Relaxed surfaces of SiZnBe4C4 (P-4m2)

Miller indices refer to the conventional cell with roughly a = 3.1 Å, c = 9.1 Å. A slab's termination, or an adsorbate's site, needn't be the most stable one. Unless it was free, the lattice is the bulk crystal's, which may come from another functional.

A (102) slab (40 Be, 40 C, 10 Si and 10 Zn atoms), relaxed in r2SCAN with the first 34 atoms held:
100
Lattice="3.0972 0 0 0 22.0216 0 0 0 26.7431" pbc="T T F"
C 0 9.251 11.298
C 0 20.262 11.298
C 1.549 6.704 11.437
C 1.549 17.714 11.437
C 0 3.992 11.465
C 0 15.003 11.465
C 1.549 1.444 11.605
C 1.549 12.455 11.605
Be 0 2.069 12.029
Be 0 13.079 12.029
Zn 1.549 10.418 12.091
Zn 1.549 21.428 12.091
Be 0 7.756 12.153
Be 0 18.767 12.153
Be 1.549 6.698 13.307
Be 1.549 17.709 13.307
Be 1.549 1.384 13.437
Si 0 4.041 13.372
Be 1.549 12.395 13.437
Si 0 15.052 13.372
C 0 7.509 13.858
C 0 18.52 13.858
C 0 2.25 14.026
C 1.549 4.961 13.998
C 0 13.26 14.026
C 1.549 15.972 13.998
C 1.549 10.713 14.165
C 1.549 21.723 14.165
Be 0 0.326 14.59
Be 0 11.337 14.59
Be 0 6.013 14.714
Zn 1.549 8.675 14.652
Be 0 17.024 14.714
Zn 1.549 19.686 14.652
Be 3.096 0.765 7.136
Zn 1.542 2.458 7.229
Be 1.548 10.294 8.126
Be 1.547 21.058 8.161
Be 0 12.997 8.34
C 3.096 11.181 8.506
C 3.095 21.878 8.477
Be 1.55 5.007 8.633
Si 0.001 7.522 8.601
C 1.55 8.509 8.616
Be 1.547 15.823 8.565
Si 3.095 18.337 8.573
C 1.546 19.315 8.609
C 1.547 14.026 8.853
C 3.096 16.581 8.944
C 1.55 3.268 8.992
C 0.001 5.757 8.959
Be 0.001 3.835 9.442
Be 3.095 14.768 9.406
Zn 1.551 1.119 9.552
Be 3.095 9.818 9.635
Be 0 20.642 9.641
Zn 1.548 11.941 9.733
Be 1.549 8.461 10.727
Be 1.548 19.441 10.763
Be 1.549 3.146 10.861
Si 0 5.781 10.873
Be 1.547 14.121 10.877
Si 0 16.763 10.874
Si 0.003 2.434 15.844
Si 0.063 13.328 15.844
Be 1.571 10.938 15.914
Be 1.463 15.795 15.86
Be 1.564 4.89 15.959
Be 1.551 21.825 16.014
C 0.004 0.688 16.469
C 0.017 5.856 16.45
C 3.004 16.642 16.511
C 0.044 11.48 16.577
C 1.552 3.138 16.722
C 1.626 14.008 16.65
Zn 1.554 7.109 16.901
Zn 1.431 17.714 17.222
C 1.548 20.295 17.156
Be 0.001 21.371 17.41
Be 2.483 15.436 17.626
Be 2.939 10.189 17.717
Be 0.042 4.981 17.839
Si 0.008 1.45 18.249
C 1.558 2.513 18.205
C 1.959 8.686 18.176
C 1.711 13.476 18.192
C 1.544 19.473 18.221
Si 0.154 12.373 18.297
Be 3.09 20.083 18.976
C 2.129 14.702 19.156
Be 1.589 3.923 19.339
C 3.097 21.851 19.275
C 1.885 8.099 19.388
Be 0.301 9.083 19.384
C 0.04 4.815 19.511
C 0.157 10.922 19.471
Be 0.586 14.88 19.585
Be 1.548 21.912 19.723
Zn 1.583 6.129 19.838
Be 1.705 11.006 19.961

A (102) slab (40 Be, 40 C, 10 Si and 10 Zn atoms), relaxed in r2SCAN with the first 32 atoms held:
100
Lattice="6.1945 0 0 0 11.0108 0 0 0 25.5897" pbc="T T F"
Be 0 3.811 10.814
Be 3.097 3.811 10.814
Zn 1.549 1.149 10.876
Zn 4.646 1.149 10.876
Be 0 9.498 10.938
Be 3.097 9.498 10.938
Be 1.549 8.441 12.091
Be 4.646 8.441 12.091
Be 1.549 3.126 12.221
Be 4.646 3.126 12.221
Si 0 5.783 12.156
Si 3.097 5.783 12.156
C 0 9.251 12.643
C 3.097 9.251 12.643
C 0 3.992 12.81
C 3.097 3.992 12.81
C 1.549 6.704 12.782
C 4.646 6.704 12.782
C 1.549 1.444 12.95
C 4.646 1.444 12.95
Be 0 2.069 13.375
Be 3.097 2.069 13.375
Zn 1.549 10.418 13.437
Zn 4.646 10.418 13.437
Be 0 7.756 13.498
Be 3.097 7.756 13.498
Si 0 4.041 14.717
Si 3.097 4.041 14.717
Be 1.549 6.698 14.652
Be 4.646 6.698 14.652
Be 1.549 1.384 14.782
Be 4.646 1.384 14.782
Zn 1.278 3.134 7.243
Zn 4.917 3.134 7.243
Si 0 9.004 7.197
Be 1.278 0.602 7.33
Be 4.916 0.602 7.33
Si 3.097 9.084 7.309
C 1.52 9.939 7.29
C 4.674 9.939 7.29
Be 3.097 5.362 7.43
C 0 1.704 7.463
Be 0 5.425 7.521
Be 1.567 6.649 7.505
Be 4.627 6.649 7.505
C 1.558 4.932 7.605
C 4.637 4.932 7.605
C 0 7.311 7.748
C 3.097 7.361 7.744
C 3.097 1.078 8.17
Be 1.259 10.023 9.186
Be 4.935 10.023 9.186
Be 0 1.988 9.295
C 3.097 0.606 9.361
Be 3.097 2.479 9.452
Be 1.559 4.859 9.469
Be 4.635 4.859 9.469
Si 0 7.442 9.639
Si 3.097 7.43 9.631
C 0 0.061 9.944
C 1.567 3.074 10.228
C 4.627 3.074 10.228
C 1.576 8.524 10.199
C 4.618 8.524 10.199
C 0 5.693 10.31
C 3.097 5.687 10.313
C 0 7.477 15.228
C 3.097 7.479 15.228
C 0 2.253 15.353
C 3.097 2.256 15.361
C 1.548 4.941 15.386
C 4.646 4.941 15.386
C 1.548 10.705 15.459
C 4.646 10.705 15.459
Be 0 0.356 15.847
Be 3.097 0.36 15.833
Zn 1.546 8.718 15.932
Zn 4.648 8.718 15.932
Be 0 5.975 16.137
Be 3.097 5.98 16.139
Be 1.549 4.857 17.206
Be 4.646 4.857 17.206
Si 0 2.238 17.307
Si 3.097 2.241 17.301
Be 1.548 10.669 17.476
Be 4.646 10.669 17.476
C 0 0.44 17.693
C 3.097 0.438 17.684
C 0 5.695 17.905
C 3.097 5.694 17.908
C 1.548 3.183 17.99
C 4.647 3.183 17.99
C 1.548 8.993 18.088
C 4.646 8.993 18.088
Zn 1.549 7.038 18.272
Zn 4.645 7.038 18.272
Be 0 9.748 18.345
Be 3.097 9.742 18.344
Be 0 4.085 18.557
Be 3.097 4.084 18.557

A (110) slab (20 Be, 20 C, 5 Si and 5 Zn atoms), relaxed in r2SCAN:
50
Lattice="4.3802 0 0 0 9.1031 0 0 0 24.8904" pbc="T T F"
C 0.622 2.158 6.686
C 4.073 3.044 6.955
C 1.503 1.28 7.11
Be 2.805 2.177 7.841
Zn 3.85 4.643 7.907
Si 2.278 9.081 8.143
Be 1.942 6.95 8.226
Be 3.931 7.381 8.239
Be 0.451 2.05 8.406
C 3.113 6.01 8.957
C 0.959 8.035 9.08
C 3.408 1.156 9.166
Be 2.252 2.054 10.255
Be 4.197 6.541 10.267
Be 2 7.034 10.297
Si 4.338 9.071 10.307
Be 0.019 2.286 10.422
Zn 2.207 4.593 10.424
C 1.06 1.103 11.337
C 3.242 3.124 11.302
C 1.006 5.953 11.305
C 3.2 7.968 11.317
Si 2.159 0 12.445
Zn 4.323 4.552 12.445
Be 2.124 6.621 12.433
Be 4.336 6.987 12.391
Be 4.336 2.116 12.5
Be 2.124 2.482 12.457
C 3.2 1.135 13.573
C 1.006 3.15 13.585
C 3.242 5.979 13.589
C 1.06 8 13.553
Zn 2.207 4.51 14.466
Be 0.019 6.817 14.469
Si 4.338 0.033 14.583
Be 2 2.07 14.593
Be 4.197 2.562 14.623
Be 2.252 7.049 14.636
C 3.408 7.947 15.724
C 0.959 1.068 15.81
C 3.113 3.093 15.933
Be 0.451 7.053 16.485
Si 2.278 0.023 16.748
Be 3.931 1.722 16.652
Be 1.942 2.153 16.664
Zn 3.85 4.46 16.984
Be 2.805 6.926 17.049
C 1.503 7.823 17.78
C 4.073 6.059 17.935
C 0.622 6.945 18.204

A (101) slab (32 Be, 32 C, 8 Si and 8 Zn atoms), relaxed in r2SCAN with the first 32 atoms held:
80
Lattice="6.1945 0 0 0 9.6155 0 0 0 25.6687" pbc="T T F"
C 1.549 3.649 10.715
C 4.646 3.649 10.715
Be 0 4.364 10.958
Be 3.097 4.364 10.958
Be 1.549 9.166 10.956
Be 4.646 9.166 10.956
C 0 0.479 11.272
C 3.097 0.479 11.272
Zn 1.549 1.815 11.727
Zn 4.646 1.815 11.727
Si 0 6.623 11.727
Si 3.097 6.623 11.727
C 1.549 7.676 12.085
C 4.646 7.676 12.085
Be 1.549 4.079 12.497
Be 4.646 4.079 12.497
Be 0 8.881 12.495
Be 3.097 8.881 12.495
C 0 5.07 12.834
C 3.097 5.07 12.834
C 1.549 2.652 13.647
C 4.646 2.652 13.647
Be 0 3.366 13.89
Be 3.097 3.366 13.89
Be 1.549 8.169 13.889
Be 4.646 8.169 13.889
C 0 9.097 14.205
C 3.097 9.097 14.205
Zn 1.549 0.817 14.659
Zn 4.646 0.817 14.659
Si 0 5.625 14.659
Si 3.097 5.625 14.659
Be 0 2.938 7.374
Be 3.097 4.27 7.421
C 0 4.669 7.413
C 1.317 4.425 7.527
C 4.877 4.425 7.527
Be 1.576 0.548 7.964
Be 4.619 0.548 7.964
C 0 1.455 8.118
C 3.097 1.405 8.153
C 1.56 8.573 8.911
C 4.635 8.573 8.911
Zn 1.684 2.598 9.03
Zn 4.511 2.598 9.03
Si 0 7.624 9.133
Si 3.097 7.586 9.091
Be 3.097 0.376 9.546
Be 0 0.514 9.541
Be 1.519 5.121 9.586
Be 4.675 5.121 9.586
C 3.097 5.994 9.927
C 0 6.032 9.969
C 1.547 6.682 15.064
C 4.647 6.682 15.064
Be 1.551 3.142 15.405
Be 4.644 3.142 15.405
Be 0 7.915 15.505
Be 3.097 7.9 15.503
C 0 4.062 15.733
C 3.097 4.061 15.744
C 1.509 1.662 16.662
C 4.685 1.662 16.662
Be 3.097 2.34 16.716
Be 0 2.437 16.701
Be 1.54 7.064 16.826
Be 4.654 7.064 16.826
C 3.097 8.035 17.303
C 0 8.075 17.299
Zn 1.562 9.394 17.324
Zn 4.632 9.394 17.324
Si 0 4.685 17.511
Si 3.097 4.575 17.622
C 1.526 5.656 18.036
C 4.669 5.656 18.036
Be 1.647 2.333 18.217
Be 4.548 2.333 18.217
Be 3.097 6.67 18.341
Be 0 6.718 18.352
C 3.097 3.002 18.557

A (114) slab (28 Be, 28 C, 7 Si and 7 Zn atoms), relaxed in r2SCAN:
70
Lattice="4.3802 0 0 0 12.6336 0 0 0 23.7867" pbc="T T F"
Be 2.289 12.181 6.723
Be 4.213 0.086 7.036
C 2.599 1.252 7.059
Be 2.209 6.473 7.074
Zn 2.593 3.274 7.232
C 3.213 5.116 7.17
C 3.108 7.959 7.182
C 3.509 11.119 7.181
C 1.33 0.834 7.303
Si 4.123 9.406 7.269
Be 4.133 6.59 7.431
Be 0.175 4.733 8.119
C 1.049 9.61 8.601
Be 2.366 10.806 8.56
C 1.029 6.497 8.656
Be 0.024 11.082 8.743
Zn 0.069 1.849 8.759
Be 2.207 5.072 8.841
Si 2.11 8.055 8.763
C 1.117 3.587 8.89
C 3.316 11.098 10.041
Be 2.23 3.396 10.17
Be 0.048 9.546 10.216
Si 4.308 6.49 10.264
C 3.249 8.095 10.306
C 3.304 2.041 10.442
Be 0.004 3.576 10.384
C 3.204 4.994 10.356
Be 2.32 9.776 10.548
Zn 2.463 0.155 10.573
C 1.099 9.548 11.711
Be 0.029 1.885 11.813
C 1.035 6.586 11.846
Be 2.194 8.035 11.83
C 1.035 3.495 11.941
Si 2.123 5.04 11.893
Zn 0.107 11.357 11.893
Be 2.194 2.046 11.956
Be 0.029 8.196 11.974
C 1.099 0.533 12.076
Be 2.32 0.305 13.239
Zn 2.463 9.926 13.214
C 3.304 8.04 13.345
C 3.204 5.087 13.431
Be 0.004 6.505 13.403
C 3.249 1.986 13.48
Si 4.308 3.591 13.522
Be 0.048 0.535 13.571
Be 2.23 6.685 13.617
C 3.316 11.616 13.745
Be 2.207 5.009 14.946
C 1.117 6.494 14.897
Si 2.11 2.026 15.024
Zn 0.069 8.232 15.028
Be 0.024 11.633 15.044
C 1.029 3.584 15.131
C 1.049 0.471 15.186
Be 2.366 11.909 15.226
Be 0.175 5.348 15.667
Be 4.133 3.491 16.356
Si 4.123 0.675 16.518
C 1.33 9.247 16.483
C 3.108 2.121 16.604
C 3.213 4.965 16.617
Zn 2.593 6.807 16.554
C 3.509 11.596 16.606
Be 2.209 3.608 16.712
C 2.599 8.829 16.727
Be 4.213 9.995 16.75
Be 2.289 10.534 17.064
